Relaxed structures: Fm-3m Ir(111) on R3m MoS2(0001)

4 cells of Ir(111) on 3 of MoS2(0001), with [1-10] along [10-10]; the film is strained by +1.5% and +1.5% in the plane and −0.6% along its normal. The learned potential PET-MAD placed the film on the substrate, for up to three pairs of terminations. DFT then relaxed up to 6 Å on each side of the interface, with the rest of the substrate held and the rest of the film rigid, and the same atoms of each slab alone.

The interface (Ir24Mo12S24), relaxed in r2SCAN+rVV10:
60
Lattice="0 5.5037 0 -4.7663 -2.7519 0 0 0 48" pbc="T T F"
S -3.18 -1.825 6.625
S -1.591 0.926 6.625
S -0.002 3.678 6.625
Mo -3.18 0.008 8.18
Mo -0.003 0.008 8.18
Mo -1.591 2.76 8.18
S -3.179 -1.824 9.733
S -1.591 0.927 9.733
S -0.002 3.679 9.733
S -3.178 0 12.768
S 0 0 12.768
S -1.589 2.752 12.768
Mo -1.589 -0.917 14.323
Mo -3.178 1.835 14.323
Mo 0 1.835 14.323
S -3.178 0 15.878
S 0 0 15.878
S -1.589 2.752 15.878
S -1.589 -0.917 18.971
S -3.178 1.835 18.971
S 0 1.835 18.971
Mo -3.178 -1.835 20.525
Mo -1.589 0.917 20.525
Mo 0 3.669 20.525
S -1.589 -0.917 22.081
S -3.178 1.835 22.081
S 0 1.835 22.081
S -3.17 -1.812 25.097
S -4.729 0.888 25.095
S -1.61 0.886 25.097
Mo -4.758 2.736 26.615
Mo -1.578 2.739 26.611
Mo -3.171 -0.011 26.712
S -1.477 0.962 28.218
S -3.171 3.536 28.218
S -0.095 3.715 28.222
Ir -0.869 1.307 30.459
Ir -3.166 2.822 30.46
Ir -0.728 4.068 30.461
Ir -3.186 -0.014 30.57
Ir -2.404 1.401 32.661
Ir -4.753 2.748 32.674
Ir -0.001 2.713 32.669
Ir -2.34 4.144 32.666
Ir -3.96 -1.377 34.849
Ir -1.58 0 34.848
Ir -1.581 2.751 34.839
Ir -3.964 1.371 34.85
Ir -3.163 0.008 37.057
Ir -0.78 1.383 37.057
Ir -3.163 2.76 37.057
Ir -0.78 4.135 37.057
Ir -4.75 0.006 39.245
Ir -2.367 1.382 39.245
Ir -4.75 2.757 39.245
Ir -2.367 4.133 39.245
Ir -3.955 -1.371 41.384
Ir -1.571 0.005 41.384
Ir -3.955 1.38 41.384
Ir -1.571 2.756 41.384

The strained slab of Fm-3m Ir(111) alone (Ir24), relaxed in r2SCAN+rVV10:
24
Lattice="0 5.5037 0 -4.7663 -2.7519 0 0 0 24" pbc="T T F"
Ir -3.179 -0.031 6.573
Ir -0.795 1.345 6.573
Ir -3.179 2.721 6.573
Ir -0.795 4.097 6.573
Ir -4.756 -0.011 8.718
Ir -2.373 1.365 8.718
Ir -4.757 2.741 8.718
Ir -2.373 4.117 8.718
Ir -3.96 -1.383 10.903
Ir -1.577 -0.007 10.903
Ir -3.96 1.369 10.903
Ir -1.577 2.745 10.903
Ir -3.169 -0.01 13.113
Ir -0.786 1.366 13.113
Ir -3.169 2.742 13.113
Ir -0.786 4.117 13.113
Ir -4.756 -0.012 15.301
Ir -2.373 1.364 15.301
Ir -4.756 2.74 15.301
Ir -2.373 4.115 15.301
Ir -3.96 -1.389 17.44
Ir -1.577 -0.013 17.44
Ir -3.96 1.363 17.44
Ir -1.577 2.738 17.44
